Relaxed crystal structures

Cu3SiTe (I4/mmm), relaxed in r2SCAN+rVV10:
{"group": "I4/mmm", "cell": {"a": 3.706, "c": 24.315}, "sites": [["Cu", "4e", 0, 0, 0.0493], ["Cu", "8g", 0, 0.5, 0.116], ["Si", "4e", 0, 0, 0.4517], ["Te", "4e", 0, 0, 0.1904]]}

Cu3SiTe (R-3m), relaxed in r2SCAN+rVV10:
{"group": "R-3m", "cell": {"a": 4.074, "c": 35.095}, "sites": [["Si", "6c", 0, 0, 0.3449], ["Cu", "6c", 0, 0, 0.4097], ["Cu", "6c", 0, 0, 0.0363], ["Cu", "6c", 0, 0, 0.1864], ["Te", "6c", 0, 0, 0.1126]]}

Cu3SiTe (R-3m), relaxed in r2SCAN+rVV10:
{"group": "R-3m", "cell": {"a": 4.011, "c": 35.37}, "sites": [["Si", "6c", 0, 0, 0.0474], ["Te", "6c", 0, 0, 0.1254], ["Cu", "6c", 0, 0, 0.3536], ["Cu", "6c", 0, 0, 0.2833], ["Cu", "6c", 0, 0, 0.4238]]}

Cu2Te (R-3m), relaxed in r2SCAN+rVV10:
{"group": "R-3m", "cell": {"a": 4.252, "c": 22.673}, "sites": [["Te", "6c", 0, 0, 0.0986], ["Cu", "6c", 0, 0, 0.3849], ["Cu", "6c", 0, 0, 0.2741]]}

Cu2Te (Cmcm), relaxed in r2SCAN+rVV10:
{"group": "Cmcm", "cell": {"a": 4.079, "b": 14.329, "c": 3.974}, "sites": [["Te", "4c", 0, 0.1609, 0.25], ["Cu", "4c", 0, 0.9504, 0.25], ["Cu", "4c", 0, 0.5546, 0.25]]}

Cu3SiTe (P21), relaxed in r2SCAN+rVV10:
{"group": "P2_1", "cell": {"a": 6.051, "b": 6.015, "c": 38.541, "beta": 98.64}, "sites": [["Cu", "2a", 0.4644, 0.9321, 0.0082], ["Cu", "2a", 0.8248, 0.1275, 0.0098], ["Cu", "2a", 0.2238, 0.2639, 0.0217], ["Si", "2a", 0.0923, 0.8766, 0.0317], ["Cu", "2a", 0.9009, 0.5253, 0.0327], ["Cu", "2a", 0.4255, 0.6079, 0.0489], ["Si", "2a", 0.6124, 0.2576, 0.0501], ["Cu", "2a", 0.7675, 0.8717, 0.063], ["Cu", "2a", 0.3875, 1.005, 0.0721], ["Cu", "2a", 1.0266, 0.201, 0.0756], ["Cu", "2a", 0.1359, 0.6947, 0.0882], ["Cu", "2a", 0.7717, 0.5003, 0.0921], ["Cu", "2a", 0.3938, 0.375, 0.1041], ["Si", "2a", 0.5305, 0.7538, 0.1153], ["Cu", "2a", 0.735, 0.1209, 0.1186], ["Cu", "2a", 0.275, 1.0308, 0.1306], ["Si", "2a", 0.0693, 0.3762, 0.1344], ["Cu", "2a", 0.927, 0.7665, 0.1367], ["Cu", "2a", 0.3064, 0.6617, 0.1626], ["Cu", "2a", 0.6858, 0.4758, 0.1564], ["Cu", "2a", 0.6469, 0.9152, 0.1728], ["Si", "2a", 0.8354, 0.2613, 0.2034], ["Cu", "2a", 0.4155, 0.2524, 0.1833], ["Si", "2a", 0.075, 1.0236, 0.1777], ["Cu", "2a", 0.9832, 0.6523, 0.2019], ["Te", "2a", 0.3123, 0.4465, 0.2385], ["Te", "2a", 0.7528, -0.0994, 0.2411], ["Cu", "2a", 0.5206, 0.7111, 0.2826], ["Cu", "2a", 0.0122, 0.2235, 0.2645], ["Te", "2a", 0.8315, 0.4578, 0.3114], ["Te", "2a", 0.2962, -0.0135, 0.3113], ["Si", "2a", 0.1059, 0.7165, 0.3481], ["Cu", "2a", 0.604, 0.2167, 0.3487], ["Te", "2a", 0.3941, 0.4636, 0.3877], ["Te", "2a", 0.8892, -0.0317, 0.3871], ["Si", "2a", 0.6797, 0.7164, 0.4269], ["Cu", "2a", 0.177, 0.2154, 0.4256], ["Te", "2a", 0.9585, 0.4638, 0.4634], ["Te", "2a", 0.4712, -0.0299, 0.4633], ["Cu", "2a", 0.2486, 0.7168, 0.4983]]}

Cu3SiTe (P1), relaxed in r2SCAN+rVV10:
{"group": "P1", "cell": {"a": 7.953, "b": 7.43, "c": 21.768, "alpha": 90.68, "beta": 89.42, "gamma": 122.14}, "sites": [["Cu", "1a", 0, 0, 0], ["Cu", "1a", 0.3564, 0.0073, -0.0041], ["Cu", "1a", 0.6797, 0.0094, -0.0162], ["Cu", "1a", 0.0276, 0.3437, -0.0034], ["Cu", "1a", 0.3486, 0.3377, -0.0139], ["Si", "1a", 0.6696, 0.3374, 0.0016], ["Cu", "1a", 0.0168, 0.6692, -0.0153], ["Si", "1a", 0.3314, 0.6703, 0.0007], ["Cu", "1a", 0.6865, 0.6673, -0.0026], ["Cu", "1a", 0.1334, 0.2404, 0.0891], ["Cu", "1a", 0.4657, 0.2467, 0.0916], ["Cu", "1a", 0.8002, 0.2454, 0.0899], ["Cu", "1a", 0.1356, 0.5801, 0.0918], ["Cu", "1a", 0.4628, 0.579, 0.0899], ["Cu", "1a", 0.8066, 0.583, 0.0881], ["Cu", "1a", 0.1349, 0.9102, 0.0901], ["Cu", "1a", 0.4744, 0.9129, 0.0853], ["Si", "1a", 0.7993, 0.9148, 0.0891], ["Cu", "1a", 0.0059, -0.0053, 0.1831], ["Cu", "1a", 0.3463, -0.0021, 0.1824], ["Cu", "1a", 0.6725, 0.0013, 0.1817], ["Cu", "1a", 0.0149, 0.3327, 0.185], ["Cu", "1a", 0.3423, 0.3421, 0.1833], ["Si", "1a", 0.6747, 0.3341, 0.1845], ["Cu", "1a", 0.0048, 0.6586, 0.1853], ["Si", "1a", 0.3421, 0.6722, 0.1845], ["Cu", "1a", 0.6785, 0.6652, 0.1837], ["Si", "1a", 0.1347, 0.2336, 0.2743], ["Cu", "1a", 0.4495, 0.2403, 0.2752], ["Cu", "1a", 0.7908, 0.2477, 0.278], ["Cu", "1a", 0.131, 0.5679, 0.2778], ["Cu", "1a", 0.468, 0.5862, 0.2805], ["Cu", "1a", 0.7903, 0.5785, 0.2788], ["Cu", "1a", 0.1191, 0.9011, 0.278], ["Cu", "1a", 0.4641, 0.9113, 0.2798], ["Cu", "1a", 0.8054, 0.9276, 0.2811], ["Cu", "1a", 0.3349, 0.0071, 0.3735], ["Cu", "1a", 0.6511, 0.0075, 0.3807], ["Cu", "1a", 0.0154, 0.2867, 0.368], ["Cu", "1a", 0.3596, 0.3593, 0.3781], ["Si", "1a", 0.651, 0.3398, 0.3639], ["Cu", "1a", 0.0078, 0.6492, 0.375], ["Si", "1a", 0.3235, 0.6771, 0.3678], ["Cu", "1a", 0.7224, 0.7091, 0.3755], ["Te", "1a", 0.0614, 0.0033, 0.4345], ["Te", "1a", 0.4918, 0.6702, 0.4656], ["Te", "1a", 0.8294, 0.3419, 0.4609], ["Te", "1a", 0.451, -0.0294, 0.6008], ["Te", "1a", 0.8167, 0.6785, 0.6026], ["Te", "1a", 0.1308, 0.3209, 0.5888], ["Si", "1a", 0.0223, 0.0199, 0.6628], ["Si", "1a", 0.2983, 0.022, 0.6966], ["Si", "1a", 0.3275, 0.6327, 0.6607], ["Si", "1a", 0.6029, 0.6342, 0.695], ["Te", "1a", 0.8095, -0.0235, 0.7552], ["Te", "1a", 0.171, 0.6824, 0.7558], ["Te", "1a", 0.5044, 0.3321, 0.7678], ["Te", "1a", 0.167, 0.0003, 0.903], ["Te", "1a", 0.5077, 0.6691, 0.9022], ["Te", "1a", 0.8373, 0.3303, 0.9012]]}

Cu3SiTe (P1), relaxed in r2SCAN+rVV10:
{"group": "P1", "cell": {"a": 6.091, "b": 6.203, "c": 37.815, "alpha": 90.14, "beta": 94.49, "gamma": 90.07}, "sites": [["Cu", "1a", 0.456, 0.875, 0.0076], ["Si", "1a", 0.8121, 0.056, 0.0088], ["Cu", "1a", 0.2083, 0.2018, 0.0184], ["Cu", "1a", 0.0759, 0.8109, 0.0301], ["Cu", "1a", 0.887, 0.4496, 0.0328], ["Cu", "1a", 0.392, 0.5447, 0.0471], ["Cu", "1a", 0.585, 0.1853, 0.05], ["Cu", "1a", 0.7281, 0.7925, 0.061], ["Si", "1a", 0.3442, 0.9385, 0.0713], ["Cu", "1a", 0.9905, 0.1225, 0.0721], ["Cu", "1a", 0.0855, 0.6184, 0.0889], ["Si", "1a", 0.7314, 0.4391, 0.09], ["Cu", "1a", 0.3472, 0.2921, 0.1004], ["Cu", "1a", 0.489, 0.6828, 0.1111], ["Cu", "1a", 0.6863, 0.0469, 0.1137], ["Cu", "1a", 0.1823, 0.9485, 0.128], ["Cu", "1a", -0.0026, 0.3127, 0.1313], ["Cu", "1a", 0.8669, 0.7042, 0.1431], ["Si", "1a", 0.2621, 0.5665, 0.1531], ["Cu", "1a", 0.6206, 0.3748, 0.1546], ["Cu", "1a", 0.534, 0.8847, 0.168], ["Si", "1a", 0.8891, 0.0587, 0.172], ["Cu", "1a", 0.292, 0.2087, 0.1777], ["Cu", "1a", 0.1722, 0.8237, 0.1942], ["Cu", "1a", 0.9817, 0.4537, 0.1938], ["Cu", "1a", 0.4713, 0.5436, 0.2103], ["Cu", "1a", 0.6453, 0.1749, 0.2152], ["Cu", "1a", 0.8075, 0.7919, 0.2184], ["Cu", "1a", 0.0721, 0.127, 0.2315], ["Te", "1a", 0.4231, 0.9021, 0.2513], ["Te", "1a", 0.8649, 0.4457, 0.2578], ["Cu", "1a", 0.5382, 0.3749, 0.9911], ["Si", "1a", 0.1821, 0.5556, 0.99], ["Cu", "1a", 0.7858, 0.7014, 0.9802], ["Cu", "1a", 0.9181, 0.3098, 0.9686], ["Cu", "1a", 0.1073, 0.9488, 0.9659], ["Cu", "1a", 0.6021, 0.0436, 0.9516], ["Cu", "1a", 0.4091, 0.6836, 0.9487], ["Cu", "1a", 0.2664, 0.2908, 0.9378], ["Si", "1a", 0.6499, 0.4364, 0.9273], ["Cu", "1a", 0.0039, 0.6202, 0.9267], ["Cu", "1a", 0.9093, 0.1163, 0.9097], ["Si", "1a", 0.2634, 0.9367, 0.9088], ["Cu", "1a", 0.6477, 0.7889, 0.8984], ["Cu", "1a", 0.5057, 0.1795, 0.8875], ["Cu", "1a", 0.3071, 0.5432, 0.8851], ["Cu", "1a", 0.8132, 0.4451, 0.8707], ["Cu", "1a", -0.0025, 0.8097, 0.8675], ["Cu", "1a", 0.1281, 0.1997, 0.8555], ["Si", "1a", 0.7334, 0.0625, 0.8456], ["Cu", "1a", 0.3752, 0.8695, 0.8443], ["Cu", "1a", 0.4614, 0.3826, 0.831], ["Si", "1a", 0.104, 0.5536, 0.8268], ["Cu", "1a", 0.7052, 0.7043, 0.8207], ["Cu", "1a", 0.8215, 0.3182, 0.8043], ["Cu", "1a", 0.0148, 0.9478, 0.8048], ["Cu", "1a", 0.5208, 0.039, 0.7887], ["Cu", "1a", 0.3494, 0.6703, 0.7841], ["Cu", "1a", 0.1879, 0.2885, 0.7808], ["Cu", "1a", 0.9277, 0.6181, 0.7663], ["Te", "1a", 0.5674, 0.3972, 0.748], ["Te", "1a", 0.1389, 0.9431, 0.7414], ["Te", "1a", 0.8964, 0.939, 0.3253], ["Te", "1a", 0.4241, 0.435, 0.3257], ["Si", "1a", 0.6793, 0.1882, 0.3621], ["Si", "1a", 0.6786, 0.6871, 0.3615], ["Te", "1a", 0.4612, 0.9368, 0.398], ["Te", "1a", 0.9326, 0.44, 0.3981], ["Te", "1a", -0.0058, 0.9391, 0.4659], ["Te", "1a", 0.4643, 0.4389, 0.4659], ["Si", "1a", 0.247, 0.1896, 0.5024], ["Si", "1a", 0.247, 0.6896, 0.5023], ["Te", "1a", 0.5001, 0.9401, 0.5388], ["Te", "1a", 0.0292, 0.4402, 0.5388], ["Te", "1a", 0.0354, 0.9421, 0.6068], ["Te", "1a", 0.5593, 0.4393, 0.6065], ["Si", "1a", 0.8136, 0.1908, 0.6429], ["Si", "1a", 0.8127, 0.6923, 0.6424], ["Te", "1a", 0.5992, 0.9407, 0.6795], ["Te", "1a", 0.0558, 0.4446, 0.6812]]}

Cu3SiTe (Cmcm), relaxed in r2SCAN+rVV10:
{"group": "Cmcm", "cell": {"a": 3.722, "b": 23.113, "c": 3.698}, "sites": [["Si", "4c", 0, 0.0404, 0.25], ["Cu", "4c", 0, 0.4647, 0.25], ["Cu", "4c", 0, 0.6104, 0.25], ["Cu", "4c", 0, 0.8866, 0.25], ["Te", "4c", 0, 0.3091, 0.25]]}

Cu3SiTe (P213), relaxed in r2SCAN+rVV10:
{"group": "P2_13", "cell": {"a": 7.02}, "sites": [["Si", "4a", 0.4086, 0.4086, 0.4086], ["Te", "4a", 0.6206, 0.6206, 0.6206], ["Cu", "12b", 0.3034, 0.4086, 0.0977]]}

Cu3SiTe (P2/c), relaxed in r2SCAN+rVV10:
{"group": "P2/c", "cell": {"a": 22.918, "b": 4.43, "c": 6.615, "beta": 94.98}, "sites": [["Cu", "4g", 0.035, 0.1678, 0.1056], ["Cu", "4g", 0.0695, 0.3452, 0.4636], ["Cu", "4g", 0.1045, 0.1655, 0.8216], ["Cu", "4g", 0.1734, 0.1623, 0.5408], ["Cu", "4g", 0.2081, 0.3427, 0.9005], ["Cu", "4g", 0.2424, 0.1751, 0.2541], ["Si", "2e", 0, 0.6834, 0.25], ["Si", "2f", 0.5, 0.4995, 0.25], ["Si", "4g", 0.1381, 0.3237, 0.1789], ["Te", "4g", 0.2904, 0.2972, 0.6117], ["Te", "4g", 0.4311, 0.2487, 0.9791]]}

Cu3Si (Pmmn), relaxed in r2SCAN+rVV10:
{"group": "Pmmn", "origin": 2, "cell": {"a": 5.115, "b": 4.073, "c": 4.423}, "sites": [["Si", "2a", 0.25, 0.25, 0.6809], ["Cu", "2b", 0.25, 0.75, 0.3464], ["Cu", "4f", -0.0008, 0.25, 0.166]]}

Cu3SiTe (P2/c), relaxed in r2SCAN:
{"group": "P2/c", "cell": {"a": 23.616, "b": 4.46, "c": 6.64, "beta": 94.98}, "sites": [["Cu", "4g", 0.0341, 0.1674, 0.1052], ["Cu", "4g", 0.0675, 0.3463, 0.4631], ["Cu", "4g", 0.1017, 0.1656, 0.8209], ["Cu", "4g", 0.1686, 0.1611, 0.5402], ["Cu", "4g", 0.2022, 0.3449, 0.9], ["Cu", "4g", 0.2354, 0.1747, 0.2533], ["Si", "2e", 0, 0.685, 0.25], ["Si", "2f", 0.5, 0.4995, 0.25], ["Si", "4g", 0.1342, 0.3236, 0.1781], ["Te", "4g", 0.282, 0.2969, 0.6109], ["Te", "4g", 0.433, 0.2556, 0.9791]]}
